Relaxed surfaces of RbCoNiAl9 (P-6m2)

Miller indices refer to the conventional cell with roughly a = 7.9 Å, c = 3.9 Å. A slab's termination, or an adsorbate's site, needn't be the most stable one. Unless it was free, the lattice is the bulk crystal's, which may come from another functional.

A (10-10) slab (18 Al, 2 Co, 2 Ni and 2 Rb atoms), relaxed in r2SCAN with the first 10 atoms held:
24
Lattice="3.9273 0 0 0 7.9317 0 0 0 28.1585" pbc="T T F"
Al 0 1.996 11.377
Al 0 5.936 11.377
Al 1.964 3.966 11.828
Ni 0 0 12.529
Al 1.964 1.403 13.339
Al 1.964 6.529 13.339
Al 0 0 14.834
Rb 0 3.966 14.819
Al 1.964 1.375 16.315
Al 1.964 6.556 16.315
Rb 0 0 7.564
Al 0 3.966 7.913
Al 1.964 2.605 9.468
Al 1.964 5.327 9.468
Co 0 3.966 10.266
Al 1.964 0 10.858
Co 0 0 17.098
Al 1.964 3.966 17.663
Al 0 1.949 18.269
Al 0 5.983 18.269
Al 1.964 0 18.752
Ni 0 3.966 19.393
Al 1.964 2.622 20.008
Al 1.964 5.31 20.008

A (10-10) slab (18 Al, 2 Co, 2 Ni and 2 Rb atoms), relaxed in r2SCAN with the first 10 atoms held:
24
Lattice="3.9273 0 0 0 7.9317 0 0 0 28.1575" pbc="T T F"
Al 1.964 2.563 11.844
Al 1.964 5.369 11.844
Rb 0 0 13.323
Al 0 3.966 13.338
Al 1.964 2.591 14.819
Al 1.964 5.341 14.819
Co 0 3.966 15.613
Al 1.964 0 16.283
Al 0 1.996 16.75
Al 0 5.936 16.75
Al 1.964 1.313 8.116
Al 1.964 6.619 8.116
Co 0 0 8.758
Al 1.964 3.966 9.355
Al 0 1.99 9.856
Al 0 5.942 9.856
Al 1.964 0 10.459
Ni 0 3.966 11.042
Al 1.964 3.966 17.248
Ni 0 0 17.865
Al 1.964 1.372 18.694
Al 1.964 6.56 18.694
Al 0 0 20.282
Rb 0 3.966 20.58

A (11-20) slab (27 Al, 3 Co, 3 Ni and 3 Rb atoms), relaxed in r2SCAN:
36
Lattice="3.9273 0 0 0 13.7382 0 0 0 27.7716" pbc="T T F"
Al 0 3.566 8.052
Al 1.964 1.405 8.669
Al 1.964 12.311 8.738
Rb 0 6.964 9.382
Ni 0 11.424 9.939
Co 0 2.235 9.955
Al 1.964 3.834 9.965
Al 1.964 9.974 10.041
Al 0 13.705 10
Al 1.964 1.461 11.346
Al 1.964 12.257 11.452
Al 0 3.414 11.898
Al 0 10.252 11.919
Al 1.964 5.4 12.438
Al 1.964 8.31 12.485
Rb 0 0.036 13.886
Al 1.964 2.99 13.886
Ni 0 4.571 13.886
Al 0 6.854 13.886
Co 0 9.113 13.886
Al 1.964 10.699 13.886
Al 1.964 5.4 15.334
Al 1.964 8.31 15.286
Al 0 3.414 15.874
Al 0 10.252 15.853
Al 1.964 12.257 16.319
Al 1.964 1.461 16.426
Al 1.964 9.974 17.73
Co 0 2.235 17.816
Al 1.964 3.834 17.807
Ni 0 11.424 17.832
Al 0 13.705 17.771
Rb 0 6.964 18.39
Al 1.964 12.311 19.033
Al 1.964 1.405 19.103
Al 0 3.566 19.72

A (21-30) slab (36 Al, 4 Co, 4 Ni and 4 Rb atoms), relaxed in r2SCAN with the first 21 atoms held:
48
Lattice="3.9273 0 0 0 20.9854 0 0 0 27.9283" pbc="T T F"
Al 0 4.487 11.819
Rb 0 14.99 11.83
Al 1.964 6.526 12.03
Al 1.964 20.547 12.189
Al 1.964 12.052 12.396
Co 0 10.493 12.696
Al 0 8.259 13.125
Al 0 18.732 13.143
Ni 0 5.996 13.561
Al 1.964 4.405 13.867
Al 1.964 16.948 14.091
Al 1.964 9.973 14.196
Rb 0 1.499 14.426
Al 0 11.982 14.415
Al 1.964 14.021 14.626
Al 1.964 7.056 14.786
Al 1.964 19.547 14.992
Co 0 17.987 15.292
Al 0 5.241 15.739
Al 0 15.754 15.722
Ni 0 13.491 16.157
Al 0 4.103 8.045
Rb 0 7.724 8.859
Al 1.964 1.944 9.034
Al 1.964 20.1 9.557
Al 1.964 4.574 9.868
Co 0 2.982 10.092
Al 0 0.74 10.541
Al 0 11.238 10.479
Ni 0 19.462 10.938
Al 1.964 18.051 11.314
Al 1.964 9.458 11.523
Al 1.964 2.459 11.648
Al 1.964 12 16.349
Al 1.964 3.4 16.636
Al 1.964 17.422 16.853
Al 1.964 0.512 17.106
Al 0 19.403 17.052
Al 1.964 14.572 17.22
Rb 0 9.173 17.483
Al 1.964 5.989 17.555
Co 0 4.437 17.873
Al 0 2.197 18.263
Ni 0 20.944 18.754
Al 1.964 19.481 18.907
Al 1.964 3.855 19.274
Al 0 6.115 19.479
Al 1.964 1.054 19.757

A (20-21) slab (36 Al, 4 Co, 4 Ni and 4 Rb atoms), relaxed in r2SCAN with the first 20 atoms held:
48
Lattice="7.9317 0 0 3.9659 10.4345 0 0 0 25.55" pbc="T T F"
Al 6.556 7.972 11.328
Al 9.307 7.972 11.328
Rb 0 0 11.494
Al 5.962 5.222 11.489
Al 9.902 5.222 11.489
Al 7.932 10.425 11.506
Al 2.563 2.452 11.673
Al 5.369 2.452 11.673
Ni 3.966 4.464 12.356
Al 3.966 7.008 12.429
Al 7.932 6.404 13.121
Co 7.932 8.927 13.218
Al 2.591 0.494 13.913
Al 5.341 0.494 13.913
Al 3.966 2.946 14.091
Rb 7.932 2.956 14.08
Al 5.962 8.178 14.074
Al 9.902 8.178 14.074
Al 2.563 5.408 14.259
Al 5.369 5.408 14.259
Al 7.932 0.701 8.117
Rb 3.966 7.414 8.18
Co 7.932 3.026 8.261
Al 2.083 2.295 8.719
Al 5.849 2.295 8.719
Al 6.608 4.892 8.834
Al 9.255 4.892 8.834
Al 7.932 7.673 8.961
Al 6.535 10.01 9.078
Al 9.329 10.01 9.078
Ni 3.966 1.507 9.786
Al 3.966 4.077 9.828
Al 7.932 3.363 10.62
Co 7.932 6.03 10.619
Ni 3.966 7.363 14.918
Al 3.966 10.002 14.919
Al 7.932 9.332 15.723
Co 3.966 1.449 15.787
Al 2.587 3.353 16.498
Al 5.344 3.353 16.498
Al 3.966 5.73 16.641
Al 5.3 8.475 16.757
Al 10.564 8.475 16.757
Al 2.115 0.663 16.861
Al 5.817 0.663 16.861
Ni 3.966 10.373 17.283
Al 7.932 2.286 17.414
Rb 7.932 5.973 17.444
